Relaxed structures: Fm-3m LaN(100) on I-4 Cu2ZnSnS4(100)

4 cells of LaN(100) on 1 of Cu2ZnSnS4(100), with [001] along [010]; the film is strained by +2.0% and +1.8% in the plane and −0.9% along its normal. The learned potential PET-MAD placed the film on the substrate, for up to three pairs of terminations. DFT then relaxed up to 6 Å on each side of the interface, with the rest of the substrate held and the rest of the film rigid, and the same atoms of each slab alone.

The interface (18 Cu, 36 La, 36 N, 36 S, 9 Sn and 9 Zn atoms), relaxed in r2SCAN+rVV10:
144
Lattice="5.3958 0 0 0 10.7689 0 0 0 60.48" pbc="T T F"
S 1.843 4.797 7.151
S 3.369 6.274 7.255
Sn 2.123 8.341 8.365
Zn 5.387 5.524 8.54
Cu 2.264 3.329 8.74
Cu 0.347 10.395 9.13
S 1.499 1.409 9.673
S 4.068 4.079 9.826
S 4.008 9.297 9.838
S 1.252 6.74 10.049
Cu 2.706 5.37 11.144
Zn 2.773 10.751 11.137
Sn 0.036 2.68 11.228
Cu 5.345 8.118 11.291
S 4.066 6.667 12.496
S 1.294 9.521 12.506
S 4.011 1.289 12.622
S 1.458 4.083 12.604
Cu 0 0 13.901
Cu 2.698 2.692 13.901
Zn 0 5.385 13.901
Sn 2.698 8.077 13.901
S 1.393 1.3 15.171
S 3.968 4.085 15.206
S 1.305 6.684 15.328
S 4.125 9.469 15.294
Zn 2.698 0 16.599
Sn 0 2.692 16.599
Cu 2.698 5.385 16.599
Cu 0 8.077 16.599
S 4.091 6.684 17.869
S 1.27 9.469 17.904
S 4.003 1.3 18.026
S 1.428 4.085 17.992
Cu 0 0 19.297
Cu 2.698 2.692 19.297
Zn 0 5.385 19.297
Sn 2.698 8.077 19.297
S 1.393 1.3 20.567
S 3.968 4.085 20.602
S 1.305 6.684 20.724
S 4.125 9.469 20.69
Zn 2.698 0 21.995
Sn 0 2.692 21.995
Cu 2.698 5.385 21.995
Cu 0 8.077 21.995
S 4.091 6.684 23.265
S 1.27 9.469 23.3
S 4.003 1.3 23.422
S 1.428 4.085 23.387
Cu 0 0 24.693
Cu 2.698 2.692 24.693
Zn 0 5.385 24.693
Sn 2.698 8.077 24.693
S 1.483 1.208 25.916
S 3.861 4.197 25.977
S 1.249 6.737 26.138
S 4.191 9.402 26.122
Sn 5.307 2.611 27.126
Cu 2.625 5.477 27.438
Zn 2.66 10.609 27.396
Cu 0.012 8.02 27.617
S 1.238 4.039 28.619
S 4.011 1.258 28.726
S 3.895 6.771 28.845
S 1.534 9.316 28.919
Cu 2.606 2.712 29.637
Cu 5.359 10.606 29.723
Zn 5.115 5.204 29.865
Sn 3.674 8.886 30.434
S 3.933 3.479 31.226
S 1.122 6.433 31.277
N 3.483 8.809 32.607
La 3.699 0.857 32.696
La 1.042 3.427 32.737
La 0.954 9.03 32.717
N 0.991 0.86 32.837
La 3.671 6.223 32.77
N 3.708 3.573 32.936
N 0.958 6.211 32.972
N 3.684 0.805 35.103
N 0.95 8.931 35.148
N 1.008 3.516 35.171
N 3.667 6.248 35.177
La 0.984 0.835 35.274
La 3.691 3.518 35.333
La 0.979 6.234 35.319
La 3.671 8.937 35.288
N 0.983 0.844 37.87
La 3.681 0.844 37.87
La 0.983 3.536 37.87
N 3.681 3.536 37.87
N 0.983 6.228 37.87
La 3.681 6.228 37.87
La 0.983 8.921 37.87
N 3.681 8.921 37.87
La 0.983 0.844 40.492
N 3.681 0.844 40.492
N 0.983 3.536 40.492
La 3.681 3.536 40.492
La 0.983 6.228 40.492
N 3.681 6.228 40.492
N 0.983 8.921 40.492
La 3.681 8.921 40.492
N 0.983 0.844 43.114
La 3.681 0.844 43.114
La 0.983 3.536 43.114
N 3.681 3.536 43.114
N 0.983 6.228 43.114
La 3.681 6.228 43.114
La 0.983 8.921 43.114
N 3.681 8.921 43.114
La 0.983 0.844 45.736
N 3.681 0.844 45.736
N 0.983 3.536 45.736
La 3.681 3.536 45.736
La 0.983 6.228 45.736
N 3.681 6.228 45.736
N 0.983 8.921 45.736
La 3.681 8.921 45.736
N 0.983 0.844 48.357
La 3.681 0.844 48.357
La 0.983 3.536 48.357
N 3.681 3.536 48.357
N 0.983 6.228 48.357
La 3.681 6.228 48.357
La 0.983 8.921 48.357
N 3.681 8.921 48.357
La 0.987 0.843 50.926
La 3.685 3.535 50.926
La 0.987 6.228 50.926
La 3.685 8.92 50.926
N 3.677 0.847 51.007
N 0.979 3.539 51.007
N 3.677 6.231 51.007
N 0.979 8.924 51.007
N 0.986 0.834 53.331
N 3.684 3.526 53.331
N 0.986 6.218 53.331
N 3.684 8.91 53.331
La 3.682 0.843 53.414
La 0.984 3.535 53.414
La 3.682 6.228 53.414
La 0.984 8.92 53.414

The strained slab of Fm-3m LaN(100) alone (36 La and 36 N atoms), relaxed in r2SCAN+rVV10:
72
Lattice="5.3958 0 0 0 10.7689 0 0 0 34.56" pbc="T T F"
La 3.645 0.93 6.888
La 0.945 3.621 6.887
La 3.643 6.315 6.886
La 0.944 9.009 6.886
N 1.174 0.698 7.027
N 3.878 3.387 7.026
N 1.182 6.08 7.026
N 3.878 8.774 7.026
N 3.701 0.876 9.334
N 1.002 3.569 9.333
N 3.702 6.261 9.334
N 1.003 8.954 9.332
La 0.977 0.897 9.406
La 3.676 3.589 9.406
La 0.979 6.281 9.406
La 3.676 8.973 9.406
N 1.006 0.871 12.04
La 3.704 0.871 12.04
La 1.006 3.563 12.04
N 3.704 3.563 12.04
N 1.006 6.255 12.04
La 3.704 6.255 12.04
La 1.006 8.947 12.04
N 3.704 8.947 12.04
La 1.006 0.871 14.662
N 3.704 0.871 14.662
N 1.006 3.563 14.662
La 3.704 3.563 14.662
La 1.006 6.255 14.662
N 3.704 6.255 14.662
N 1.006 8.947 14.662
La 3.704 8.947 14.662
N 1.006 0.871 17.284
La 3.704 0.871 17.284
La 1.006 3.563 17.284
N 3.704 3.563 17.284
N 1.006 6.255 17.284
La 3.704 6.255 17.284
La 1.006 8.947 17.284
N 3.704 8.947 17.284
La 1.006 0.871 19.906
N 3.704 0.871 19.906
N 1.006 3.563 19.906
La 3.704 3.563 19.906
La 1.006 6.255 19.906
N 3.704 6.255 19.906
N 1.006 8.947 19.906
La 3.704 8.947 19.906
N 1.006 0.871 22.527
La 3.704 0.871 22.527
La 1.006 3.563 22.527
N 3.704 3.563 22.527
N 1.006 6.255 22.527
La 3.704 6.255 22.527
La 1.006 8.947 22.527
N 3.704 8.947 22.527
La 1.009 0.87 25.096
La 3.707 3.562 25.096
La 1.009 6.254 25.096
La 3.707 8.947 25.096
N 3.699 0.874 25.177
N 1.002 3.566 25.177
N 3.699 6.258 25.177
N 1.002 8.95 25.177
N 1.009 0.86 27.501
N 3.707 3.553 27.501
N 1.009 6.245 27.501
N 3.707 8.937 27.501
La 3.705 0.87 27.584
La 1.007 3.562 27.584
La 3.705 6.254 27.584
La 1.007 8.947 27.584

The interface (18 Cu, 36 La, 36 N, 36 S, 9 Sn and 9 Zn atoms), relaxed in r2SCAN+rVV10:
144
Lattice="5.3958 0 0 0 10.7689 0 0 0 60.48" pbc="T T F"
S 1.429 9.623 6.627
S 3.938 6.584 6.692
Sn 2.661 8.156 7.941
Cu 0.255 10.191 8.334
Zn 5.148 5.97 8.392
Cu 2.686 2.675 9.159
S 1.24 1.166 9.485
S 4.138 4.163 9.537
S 1.423 6.748 9.635
S 4.058 9.38 9.616
Cu 2.729 5.372 10.912
Cu 0.019 8.05 10.896
Zn 2.709 10.719 10.91
Sn 0.029 2.676 11.001
S 4.102 6.687 12.212
S 1.262 9.462 12.25
S 1.463 4.11 12.346
S 3.975 1.28 12.375
Cu 0 0 13.638
Cu 2.698 2.692 13.638
Zn 0 5.385 13.638
Sn 2.698 8.077 13.638
S 1.393 1.3 14.909
S 3.968 4.085 14.943
S 4.125 9.469 15.031
S 1.305 6.684 15.066
Zn 2.698 0 16.336
Sn 0 2.692 16.336
Cu 2.698 5.385 16.336
Cu 0 8.077 16.336
S 4.091 6.684 17.607
S 1.27 9.469 17.641
S 1.428 4.085 17.729
S 4.003 1.3 17.764
Cu 0 0 19.034
Cu 2.698 2.692 19.034
Zn 0 5.385 19.034
Sn 2.698 8.077 19.034
S 1.393 1.3 20.305
S 3.968 4.085 20.339
S 4.125 9.469 20.427
S 1.305 6.684 20.462
Zn 2.698 0 21.732
Sn 0 2.692 21.732
Cu 2.698 5.385 21.732
Cu 0 8.077 21.732
S 4.091 6.684 23.002
S 1.27 9.469 23.037
S 1.428 4.085 23.125
S 4.003 1.3 23.159
Cu 0 0 24.43
Cu 2.698 2.692 24.43
Zn 0 5.385 24.43
Sn 2.698 8.077 24.43
S 1.388 1.326 25.679
S 3.936 4.092 25.751
S 1.31 6.665 25.841
S 4.115 9.485 25.819
Sn 5.338 2.654 27.118
Cu 0.041 8.062 27.12
Zn 2.609 10.741 27.118
Cu 2.617 5.316 27.19
S 3.969 6.775 28.309
S 1.271 9.461 28.446
S 4.09 1.133 28.613
S 1.253 4.113 28.62
Cu 2.71 2.659 29.12
Zn 0.446 6.199 29.305
Sn 3.18 8.621 29.915
Cu 5.128 10.271 29.982
S 1.663 6.986 30.96
S 0.611 0.681 31.659
La 3.152 0.437 33.169
La 0.34 3.276 33.22
La 3.157 5.722 33.249
La 0.31 8.476 33.195
N 0.449 0.429 33.374
N 3.281 3.276 33.391
N 3.365 8.812 33.37
N 0.143 5.72 33.457
N 3.075 0.494 35.723
N 0.421 3.092 35.738
N 0.456 8.527 35.712
La 0.424 0.463 35.781
La 3.1 3.113 35.79
La 0.423 5.855 35.816
N 3.03 5.885 35.757
La 3.078 8.532 35.76
N 0.41 0.462 38.4
La 3.107 0.462 38.4
La 0.41 3.154 38.4
N 3.107 3.154 38.4
N 0.41 5.846 38.4
La 3.107 5.846 38.4
La 0.41 8.538 38.4
N 3.107 8.538 38.4
La 0.41 0.462 41.021
N 3.107 0.462 41.021
N 0.41 3.154 41.021
La 3.107 3.154 41.021
La 0.41 5.846 41.021
N 3.107 5.846 41.021
N 0.41 8.538 41.021
La 3.107 8.538 41.021
N 0.41 0.462 43.643
La 3.107 0.462 43.643
La 0.41 3.154 43.643
N 3.107 3.154 43.643
N 0.41 5.846 43.643
La 3.107 5.846 43.643
La 0.41 8.538 43.643
N 3.107 8.538 43.643
La 0.41 0.462 46.265
N 3.107 0.462 46.265
N 0.41 3.154 46.265
La 3.107 3.154 46.265
La 0.41 5.846 46.265
N 3.107 5.846 46.265
N 0.41 8.538 46.265
La 3.107 8.538 46.265
N 0.41 0.462 48.887
La 3.107 0.462 48.887
La 0.41 3.154 48.887
N 3.107 3.154 48.887
N 0.41 5.846 48.887
La 3.107 5.846 48.887
La 0.41 8.538 48.887
N 3.107 8.538 48.887
La 0.413 0.461 51.455
N 3.103 0.465 51.536
N 0.405 3.157 51.536
La 3.111 3.153 51.455
La 0.413 5.846 51.455
N 3.103 5.849 51.536
N 0.405 8.541 51.536
La 3.111 8.538 51.455
N 0.413 0.451 53.861
La 3.108 0.461 53.943
N 3.111 3.144 53.861
La 0.411 3.153 53.943
N 0.413 5.836 53.861
La 3.108 5.846 53.943
La 0.411 8.538 53.943
N 3.111 8.528 53.861
